Relaxed structures: I-42d AgInSe2(101) on I-42d AgInS2(101)

1 cell of AgInSe2(101) on 1 of AgInS2(101), with [010] along [010]; the film is strained by −4.1% and −4.6% in the plane and +5.2% along its normal. The learned potential PET-MAD placed the film on the substrate, for up to three pairs of terminations. DFT then relaxed up to 6 Å on each side of the interface, with the rest of the substrate held and the rest of the film rigid, and the same atoms of each slab alone.

The interface (20 Ag, 20 In, 20 S and 20 Se atoms), relaxed in r2SCAN+rVV10:
80
Lattice="5.8769 0 0 2.9384 6.3365 0 0 0 67.2" pbc="T T F"
S 1.857 1.02 6.926
Ag 3.044 5.902 7.541
Ag 6.168 2.361 8.279
S 7.204 4.72 8.658
In 2.853 0.431 9.065
S 4.291 2.314 9.868
In 2.939 4.29 10.514
S 4.428 6.169 11.077
Ag 5.877 1.772 11.794
S 7.406 3.697 12.445
Ag 5.877 5.621 13.096
S 4.408 1.238 13.8
In 2.938 3.134 14.398
S 4.348 5.059 15.049
In 5.877 0.647 15.699
S 1.469 2.544 16.297
Ag 5.877 4.497 17.001
S 4.468 0.085 17.652
Ag 2.938 2.01 18.303
S 4.408 3.963 19.007
In 2.938 5.86 19.605
S 1.409 1.448 20.255
In 5.877 3.373 20.906
S 7.346 5.27 21.504
Ag 2.938 0.886 22.208
S 4.468 2.811 22.859
Ag 2.938 4.735 23.51
S 1.469 0.352 24.214
In 5.877 2.248 24.811
S 7.286 4.173 25.462
In 5.877 6.098 26.113
S 4.413 1.651 26.712
Ag 2.947 3.611 27.406
S 4.475 5.543 28.065
Ag 5.818 1.084 28.748
S 1.472 3.034 29.4
In 5.911 4.954 29.98
S 4.344 0.529 30.732
In 2.913 2.453 31.331
S 4.365 4.395 31.828
Ag 2.959 6.286 32.696
Se 1.415 2.073 33.389
Ag 5.654 4.123 33.927
Se 7.345 5.921 34.84
In 2.895 1.573 35.453
Se 4.429 3.514 36.168
In 2.89 5.428 36.946
Se 1.444 1.098 37.543
Ag 5.707 3.025 38.382
Se 7.338 4.967 39.046
Ag 2.765 0.57 39.714
Se 4.403 2.442 40.551
In 2.864 4.406 41.149
Se 4.409 6.316 41.908
In 5.801 1.892 42.662
Se 7.342 3.854 43.261
Ag 5.707 5.724 44.101
Se 4.399 1.33 44.766
Ag 2.765 3.27 45.434
Se 4.403 5.142 46.27
In 5.802 0.769 46.868
Se 1.471 2.679 47.628
In 5.801 4.591 48.382
Se 4.404 0.217 48.981
Ag 2.768 2.087 49.82
Se 4.399 4.03 50.485
Ag 8.642 5.97 51.153
Se 1.464 1.505 51.989
In 5.802 3.468 52.587
Se 7.348 5.378 53.347
In 2.863 0.955 54.101
Se 4.404 2.916 54.7
Ag 2.866 4.879 55.552
Se 1.475 0.539 56.234
Ag 5.418 2.222 56.995
Se 7.119 4.25 57.494
In 2.898 0.017 58.369
In 3.248 3.911 59.004
Se 4.509 1.746 59.373
Se 4.208 5.834 60.274

The strained slab of I-42d AgInSe2(101) alone (10 Ag, 10 In and 20 Se atoms), relaxed in r2SCAN+rVV10:
40
Lattice="5.8769 0 0 2.9384 6.3365 0 0 0 40.96" pbc="T T F"
Se 1.973 2.166 6.815
Ag 6.048 0.661 7.567
Ag 6.133 3.437 8.214
Se 7.193 5.828 8.798
In 2.8 1.636 9.189
Se 4.369 3.507 10.077
In 2.892 5.5 10.836
Se 1.478 1.14 11.389
Ag 5.707 3.025 12.252
Se 7.338 4.967 12.917
Ag 2.765 0.57 13.585
Se 4.403 2.442 14.421
In 2.864 4.406 15.019
Se 4.409 6.316 15.779
In 5.801 1.892 16.533
Se 7.342 3.854 17.132
Ag 5.707 5.724 17.971
Se 4.399 1.33 18.636
Ag 2.765 3.27 19.304
Se 4.403 5.142 20.14
In 5.802 0.769 20.738
Se 1.471 2.679 21.498
In 5.801 4.591 22.252
Se 4.404 0.217 22.851
Ag 2.768 2.087 23.691
Se 4.399 4.03 24.356
Ag 8.642 5.97 25.023
Se 1.464 1.505 25.86
In 5.802 3.468 26.458
Se 7.348 5.378 27.218
In 2.863 0.955 27.972
Se 4.404 2.916 28.571
Ag 2.866 4.879 29.423
Se 1.475 0.539 30.105
Ag 5.418 2.222 30.866
Se 7.119 4.25 31.364
In 2.898 0.017 32.24
In 3.248 3.911 32.874
Se 4.509 1.746 33.243
Se 4.208 5.834 34.145

The interface (20 Ag, 20 In, 20 S and 20 Se atoms), relaxed in r2SCAN+rVV10:
80
Lattice="5.8769 0 0 2.9384 6.3365 0 0 0 67.2" pbc="T T F"
S 1.857 1.02 6.822
Ag 3.044 5.902 7.436
Ag 6.168 2.361 8.175
S 7.204 4.72 8.553
In 2.853 0.431 8.961
S 4.291 2.314 9.764
In 2.939 4.29 10.409
S 4.428 6.169 10.973
Ag 5.877 1.772 11.69
S 7.406 3.697 12.341
Ag 5.877 5.621 12.992
S 4.408 1.238 13.696
In 2.938 3.134 14.293
S 4.348 5.059 14.944
In 5.877 0.647 15.595
S 1.469 2.544 16.193
Ag 5.877 4.497 16.897
S 4.468 0.085 17.548
Ag 2.938 2.01 18.198
S 4.408 3.963 18.903
In 2.938 5.86 19.5
S 1.409 1.448 20.151
In 5.877 3.373 20.802
S 7.346 5.27 21.399
Ag 2.938 0.886 22.104
S 4.468 2.811 22.754
Ag 2.938 4.735 23.405
S 1.469 0.352 24.109
In 5.877 2.248 24.707
S 7.286 4.173 25.358
In 5.877 6.098 26.009
S 4.395 1.668 26.593
Ag 2.93 3.639 27.323
S 4.481 5.536 27.971
Ag 5.771 1.04 28.62
S 1.442 3.014 29.278
In 5.923 4.964 29.893
S 4.408 0.469 30.645
In 2.931 2.359 31.133
S 4.319 4.362 31.751
Se 1.303 1.602 33.048
In 5.829 3.751 33.685
Se 7.436 5.705 34.062
In 2.95 1.146 35.075
Se 4.352 3.207 35.718
Ag 2.584 5.118 36.337
Se 1.459 0.604 37.117
Ag 5.819 2.631 37.786
Se 7.38 4.572 38.623
In 2.902 0.2 39.221
Se 4.448 2.11 39.981
In 2.901 4.022 40.735
Se 4.442 5.984 41.334
Ag 5.745 1.518 42.174
Se 7.377 3.461 42.839
Ag 5.743 5.4 43.506
Se 4.441 0.935 44.343
In 2.902 2.899 44.941
Se 4.448 4.809 45.701
In 5.84 0.385 46.454
Se 1.504 2.347 47.053
Ag 5.745 4.218 47.893
Se 7.377 6.16 48.558
Ag 2.804 1.763 49.226
Se 4.441 3.635 50.062
In 2.902 5.599 50.66
Se 1.51 1.172 51.42
In 5.84 3.085 52.174
Se 7.381 5.046 52.773
Ag 2.807 0.581 53.612
Se 4.438 2.523 54.277
Ag 2.804 4.463 54.945
Se 1.511 0.013 55.806
In 5.863 1.99 56.361
Se 7.344 3.979 57.121
In 5.775 5.855 58.003
Se 4.295 1.658 58.404
Ag 3.236 4.048 58.98
Ag 6.093 0.487 59.627
Se 4.953 5.32 60.378

The strained slab of I-42d AgInSe2(101) alone (10 Ag, 10 In and 20 Se atoms), relaxed in r2SCAN+rVV10:
40
Lattice="5.8769 0 0 2.9384 6.3365 0 0 0 40.96" pbc="T T F"
Se 1.331 1.672 6.798
Se 7.487 5.745 7.727
In 6.211 3.585 8.051
In 2.94 1.151 8.716
Se 4.23 3.252 9.591
Ag 2.522 5.284 10.098
Se 1.525 0.619 10.848
Ag 5.834 2.599 11.542
Se 7.38 4.572 12.387
In 2.902 0.2 12.985
Se 4.448 2.11 13.745
In 2.901 4.022 14.499
Se 4.442 5.984 15.098
Ag 5.745 1.518 15.938
Se 7.377 3.461 16.602
Ag 5.743 5.4 17.27
Se 4.441 0.935 18.107
In 2.902 2.899 18.705
Se 4.448 4.809 19.465
In 5.84 0.385 20.218
Se 1.504 2.347 20.817
Ag 5.745 4.218 21.657
Se 7.377 6.16 22.322
Ag 2.804 1.763 22.99
Se 4.441 3.635 23.826
In 2.902 5.599 24.424
Se 1.51 1.172 25.184
In 5.84 3.085 25.938
Se 7.381 5.046 26.537
Ag 2.807 0.581 27.376
Se 4.438 2.523 28.041
Ag 2.804 4.463 28.709
Se 1.511 0.013 29.57
In 5.863 1.99 30.125
Se 7.344 3.979 30.885
In 5.775 5.855 31.767
Se 4.295 1.658 32.168
Ag 3.236 4.048 32.744
Ag 6.093 0.487 33.391
Se 4.953 5.32 34.142

The interface (20 Ag, 20 In, 20 S and 20 Se atoms), relaxed in r2SCAN+rVV10:
80
Lattice="5.8769 0 0 2.9384 6.3365 0 0 0 67.2" pbc="T T F"
S 7.22 4.84 6.866
S 4.412 2.443 7.771
In 3.316 0.31 8.068
In 2.949 4.234 8.584
S 4.25 6.24 9.378
Ag 5.675 1.953 9.888
S 7.44 3.68 10.599
Ag 5.897 5.591 11.218
S 4.408 1.238 11.971
In 2.938 3.134 12.568
S 4.348 5.059 13.219
In 5.877 0.647 13.87
S 1.469 2.544 14.467
Ag 5.877 4.497 15.171
S 4.468 0.085 15.822
Ag 2.938 2.01 16.473
S 4.408 3.963 17.177
In 2.938 5.86 17.775
S 1.409 1.448 18.426
In 5.877 3.373 19.077
S 7.346 5.27 19.674
Ag 2.938 0.886 20.378
S 4.468 2.811 21.029
Ag 2.938 4.735 21.68
S 1.469 0.352 22.384
In 5.877 2.248 22.982
S 7.286 4.173 23.633
In 5.877 6.098 24.283
S 4.408 1.659 24.881
Ag 2.938 3.611 25.585
S 4.468 5.536 26.236
Ag 5.826 1.085 26.898
S 1.457 3.034 27.584
In 5.883 4.941 28.171
S 4.342 0.523 28.872
In 2.92 2.448 29.487
S 4.345 4.394 30.024
Ag 5.885 0.036 30.841
S 1.559 1.915 31.48
Ag 5.774 3.753 31.944
Se 7.323 5.707 32.889
In 2.913 1.389 33.495
Se 4.442 3.334 34.195
In 2.886 5.232 34.985
Se 1.439 0.905 35.559
Ag 5.699 2.802 36.41
Se 7.32 4.768 37.079
Ag 2.764 0.41 37.73
Se 4.394 2.3 38.579
In 2.856 4.264 39.177
Se 4.401 6.174 39.937
In 5.793 1.75 40.691
Se 7.334 3.711 41.29
Ag 5.699 5.582 42.129
Se 4.391 1.188 42.794
Ag 2.757 3.128 43.462
Se 4.394 5 44.299
In 5.794 0.627 44.897
Se 1.463 2.537 45.657
In 5.793 4.449 46.41
Se 4.396 0.074 47.009
Ag 2.76 1.945 47.849
Se 4.391 3.888 48.514
Ag 2.757 5.827 49.182
Se 1.456 1.363 50.018
In 5.794 3.326 50.616
Se 7.34 5.236 51.376
In 2.854 0.812 52.13
Se 4.396 2.774 52.729
Ag 2.76 4.645 53.568
Se 1.453 0.251 54.233
Ag 5.696 2.19 54.901
Se 7.341 4.077 55.761
In 5.816 6.054 56.317
Se 4.359 1.707 57.077
In 2.789 3.582 57.959
Se 4.248 5.722 58.36
Ag 6.128 1.775 58.936
Ag 6.046 4.551 59.583
Se 1.967 3.047 60.334
